Relaxed structures: P3121 Te(10-10) on I41/amd ScVO4(100)

3 cells of Te(10-10) on 2 of ScVO4(100), with [0001] along [001]; the film is strained by +2.8% and +1.1% in the plane and −2.6% along its normal. The learned potential PET-MAD placed the film on the substrate, for up to three pairs of terminations. DFT then relaxed up to 6 Å on each side of the interface, with the rest of the substrate held and the rest of the film rigid, and the same atoms of each slab alone.

The interface (O96Sc24Te54V24), relaxed in r2SCAN+rVV10:
198
Lattice="6.1175 0 0 0 13.5497 0 0 0 56" pbc="T T F"
O 5.814 -0.001 6.928
O 4.899 3.384 6.925
O 5.814 6.774 6.928
O 4.899 10.158 6.925
O 3.472 1.291 8.028
O 1.122 2.09 8.025
O 1.123 4.68 8.022
O 3.473 5.478 8.024
O 3.472 8.066 8.028
O 1.122 8.865 8.025
O 1.123 11.454 8.022
O 3.473 12.252 8.024
V 6.099 3.385 8.072
V 4.614 6.772 8.076
V 6.099 10.16 8.072
V 4.614 13.546 8.076
Sc 3.128 3.385 8.248
Sc 1.468 6.772 8.245
Sc 3.128 10.159 8.248
Sc 1.468 13.546 8.245
O 5.047 3.386 9.456
O 5.665 6.769 9.458
O 5.047 10.161 9.456
O 5.665 13.544 9.458
O 2.638 3.387 10.243
O 1.953 6.771 10.244
O 2.638 10.162 10.243
O 1.953 13.546 10.244
V 3.06 0 11.546
Sc 6.102 -0.001 11.521
O 4.147 1.305 11.545
O 0.444 2.082 11.546
V 1.531 3.386 11.546
Sc 4.611 3.388 11.52
O 0.441 4.69 11.547
O 4.147 5.47 11.55
V 3.06 6.775 11.546
Sc 6.102 6.774 11.521
O 4.147 8.08 11.545
O 0.444 8.857 11.546
V 1.531 10.161 11.546
Sc 4.611 10.163 11.52
O 0.441 11.465 11.547
O 4.147 12.244 11.55
O 1.966 0 12.843
O 2.622 3.387 12.843
O 1.966 6.775 12.843
O 2.622 10.162 12.843
O 5.681 0 13.613
O 5.025 3.387 13.613
O 5.681 6.775 13.613
O 5.025 10.162 13.613
Sc 1.529 0 14.922
V 4.588 0 14.922
O 3.495 1.309 14.922
O 1.093 2.079 14.922
V 0 3.387 14.922
Sc 3.059 3.387 14.922
O 1.093 4.696 14.922
O 3.495 5.466 14.922
Sc 1.529 6.775 14.922
V 4.588 6.775 14.922
O 3.495 8.084 14.922
O 1.093 8.854 14.922
V 0 10.162 14.922
Sc 3.059 10.162 14.922
O 1.093 11.471 14.922
O 3.495 12.241 14.922
O 5.681 0 16.231
O 5.025 3.387 16.231
O 5.681 6.775 16.231
O 5.025 10.162 16.231
O 1.966 0 17.001
O 2.622 3.387 17.001
O 1.966 6.775 17.001
O 2.622 10.162 17.001
Sc 0 0 18.309
V 3.059 0 18.309
O 4.152 1.309 18.309
O 0.436 2.079 18.309
V 1.529 3.387 18.309
Sc 4.588 3.387 18.309
O 0.436 4.696 18.309
O 4.152 5.466 18.309
Sc 0 6.775 18.309
V 3.059 6.775 18.309
O 4.152 8.084 18.309
O 0.436 8.854 18.309
V 1.529 10.162 18.309
Sc 4.588 10.162 18.309
O 0.436 11.471 18.309
O 4.152 12.241 18.309
O 1.966 0 19.618
O 2.622 3.387 19.618
O 1.966 6.775 19.618
O 2.622 10.162 19.618
O 5.681 0 20.388
O 5.025 3.387 20.388
O 5.681 6.775 20.388
O 5.025 10.162 20.388
Sc 1.548 0.002 21.715
V 4.592 0 21.692
O 3.507 1.308 21.689
O 1.088 2.076 21.685
V 0.003 3.385 21.688
Sc 3.053 3.387 21.707
O 1.089 4.691 21.684
O 3.507 5.463 21.678
Sc 1.533 6.772 21.7
V 4.586 6.775 21.688
O 3.501 8.083 21.68
O 1.083 8.855 21.682
V 0.003 10.165 21.683
Sc 3.054 10.164 21.699
O 1.084 11.475 21.678
O 3.5 12.247 21.686
O 5.022 3.384 22.995
O 5.69 6.775 22.992
O 5.002 10.171 22.977
O 5.692 13.546 23
O 2.002 6.75 23.74
O 2.59 10.178 23.745
O 1.988 0.016 23.781
O 2.618 3.379 23.766
Sc 0.039 0.004 25.022
Sc 4.566 3.387 25.021
Sc 0.023 6.77 25.017
Sc 4.521 10.163 24.971
V 1.566 3.391 25.133
O 0.427 4.688 25.136
V 3.021 6.766 25.124
O 4.142 8.079 25.138
O 0.39 8.869 25.122
V 1.537 10.16 25.116
V 3.026 0.007 25.16
O 4.191 1.292 25.219
O 0.434 2.086 25.17
O 4.194 5.489 25.208
O 0.398 11.459 25.172
O 4.139 12.239 25.173
O 2.738 3.421 26.317
O 1.826 6.786 26.285
O 2.715 10.12 26.29
O 1.853 13.548 26.342
Te 5.354 8.171 28.217
Te 5.227 3.804 28.321
Te 5.358 12.935 28.355
Te 3.313 11.26 29.236
Te 3.258 2.022 29.268
Te 3.302 6.583 29.261
Te 1.248 3.812 30.19
Te 1.287 8.373 30.171
Te 1.324 12.958 30.321
Te 5.326 1.645 31.993
Te 5.33 6.16 32.001
Te 5.324 10.675 31.999
Te 3.299 4.414 32.994
Te 3.299 8.931 32.994
Te 3.299 13.447 32.994
Te 1.27 1.632 33.996
Te 1.27 6.149 33.996
Te 1.27 10.665 33.996
Te 5.347 3.892 35.758
Te 5.347 8.408 35.758
Te 5.347 12.925 35.758
Te 3.299 2.156 36.762
Te 3.299 6.673 36.762
Te 3.299 11.189 36.762
Te 1.27 3.89 37.764
Te 1.27 8.407 37.764
Te 1.27 12.924 37.764
Te 5.347 1.633 39.526
Te 5.347 6.15 39.526
Te 5.347 10.667 39.526
Te 3.299 4.414 40.53
Te 3.299 8.931 40.53
Te 3.299 13.447 40.53
Te 1.27 1.632 41.532
Te 1.27 6.149 41.532
Te 1.27 10.665 41.532
Te 5.347 3.892 43.293
Te 5.347 8.408 43.293
Te 5.347 12.925 43.293
Te 3.299 2.156 44.298
Te 3.299 6.673 44.298
Te 3.299 11.189 44.298
Te 1.27 3.899 45.274
Te 1.27 8.416 45.274
Te 1.27 12.933 45.274
Te 5.343 1.64 47.092
Te 5.343 6.157 47.092
Te 5.343 10.673 47.092
Te 3.323 4.425 48.176
Te 3.323 8.942 48.176
Te 3.323 13.458 48.176
Te 1.273 1.56 49.049
Te 1.273 6.077 49.049
Te 1.273 10.594 49.049

The strained slab of P3121 Te(10-10) alone (Te54), relaxed in r2SCAN+rVV10:
54
Lattice="6.1175 0 0 0 13.5497 0 0 0 34.56" pbc="T T F"
Te 5.339 3.86 6.893
Te 5.337 8.377 6.893
Te 5.338 12.893 6.893
Te 3.299 2.191 7.806
Te 3.296 6.708 7.807
Te 3.297 11.225 7.807
Te 1.256 3.929 8.838
Te 1.254 8.447 8.839
Te 1.254 12.963 8.839
Te 5.334 1.675 10.647
Te 5.334 6.191 10.647
Te 5.333 10.709 10.647
Te 3.301 4.453 11.633
Te 3.301 8.969 11.633
Te 3.301 13.486 11.633
Te 1.273 1.671 12.635
Te 1.273 6.187 12.635
Te 1.273 10.704 12.635
Te 5.349 3.93 14.397
Te 5.349 8.447 14.397
Te 5.349 12.963 14.397
Te 3.301 2.194 15.401
Te 3.301 6.711 15.401
Te 3.301 11.227 15.401
Te 1.273 3.929 16.403
Te 1.273 8.445 16.403
Te 1.273 12.962 16.403
Te 5.349 1.672 18.165
Te 5.349 6.188 18.165
Te 5.349 10.705 18.165
Te 3.301 4.453 19.169
Te 3.301 8.969 19.169
Te 3.301 13.486 19.169
Te 1.273 1.671 20.171
Te 1.273 6.187 20.171
Te 1.273 10.704 20.171
Te 5.349 3.93 21.932
Te 5.349 8.447 21.932
Te 5.349 12.963 21.932
Te 3.301 2.194 22.937
Te 3.301 6.711 22.937
Te 3.301 11.227 22.937
Te 1.272 3.938 23.913
Te 1.272 8.454 23.913
Te 1.272 12.971 23.913
Te 5.345 1.678 25.731
Te 5.345 6.195 25.731
Te 5.345 10.711 25.731
Te 3.325 4.463 26.815
Te 3.325 8.98 26.815
Te 3.325 13.497 26.815
Te 1.275 1.599 27.688
Te 1.275 6.115 27.688
Te 1.275 10.632 27.688
